Relaxed point defects in Ni3Si2 (Cmcm)

Each is one defect in a periodic cell, named by the atoms that it adds and removes. Nearby atoms may have rearranged, and its site needn't be the most stable one. Unless it was free, the lattice is the bulk crystal's, which may come from another functional.

One interstitial N atom (NNi48Si32, net moment 0.7 μB), relaxed in r2SCAN with the lattice free:
81
Lattice="6.0528 5.3085 6.9015 -6.1438 5.4102 6.9014 -6.0528 -5.3085 6.9014" pbc="T T T"
Si -1.481 -0.608 1.71
Ni -2.136 1.219 3.024
Ni -0.019 0.015 3.433
Ni -2.113 -1.29 3.86
Ni -0.023 2.543 3.884
Ni -3.88 -2.508 5.171
Ni -3.866 0.092 5.171
Si -1.434 0.591 5.171
Ni -2.684 2.432 5.171
Ni 2.371 2.661 5.171
Ni -2.113 -1.29 6.482
Ni -0.023 2.543 6.458
Ni 3.965 4.075 6.482
Ni -4.007 4.21 6.454
Si -4.333 1.727 6.682
Ni -6.05 -5.296 6.906
Ni -0.019 0.015 6.909
Si -4.283 -1.534 7.183
Si -1.925 3.517 7.224
Ni -2.136 1.219 7.318
Ni -6.137 2.907 7.333
Si 1.9 3.536 7.363
Ni -2.331 5.339 8.505
Si -6.124 -3.62 8.645
Si -1.481 -0.608 8.632
Ni -3.975 0.201 8.645
Si -0.071 1.688 8.599
Ni -3.689 2.83 8.591
Ni -0.053 4.119 8.592
Si -4.734 4.817 8.606
Ni 2.078 5.51 8.598
Si -0.19 6.366 8.557
Ni -6.106 -1.19 8.651
Si -6.242 1.058 8.686
Si -4.153 -1.772 9.88
Ni -2.108 1.298 9.924
Ni -6.16 2.909 9.94
Si -7.978 -1.792 10.019
Ni -4.036 6.638 9.954
Si -1.889 3.742 10.089
Si 1.77 3.775 10.06
Ni 0.002 0.013 10.337
Si -8.12 1.788 10.608
Si -4.246 1.804 10.556
Si 1.719 7.036 10.561
Ni -0.07 2.552 10.749
Ni -4.061 4.151 10.747
Si -1.929 7.112 10.705
Ni -2.088 -1.233 10.762
Si -5.345 -1.024 12.072
Ni -7.544 -0.85 12.072
Ni -3.579 0.304 12.072
Si -1.318 0.706 12.072
N -7.704 0.974 12.072
Ni -5.85 1.223 12.072
Ni -2.442 2.682 12.072
Si -6.14 3.764 12.072
Si -0.018 4.389 12.072
Ni -2.252 5.295 12.072
Si -4.723 6.014 12.072
Ni -0.077 6.638 12.072
Si -0.02 9.074 12.072
Ni -0.07 2.552 13.396
Ni -4.061 4.151 13.398
Si -1.929 7.112 13.439
Si -8.12 1.788 13.537
Si -4.246 1.804 13.589
Si -1.889 3.742 14.055
Ni -2.108 1.298 14.221
Ni -6.16 2.909 14.205
Ni -4.036 6.638 14.191
Ni -10.191 1.464 14.257
Si -4.734 4.817 15.539
Ni -2.4 8.023 15.481
Ni -8.453 2.715 15.565
Ni -3.689 2.83 15.554
Ni -2.331 5.339 15.64
Ni -6.137 2.907 16.812
Ni -4.138 6.772 16.789
Ni -4.008 4.21 17.69
Si -4.706 6.099 18.974
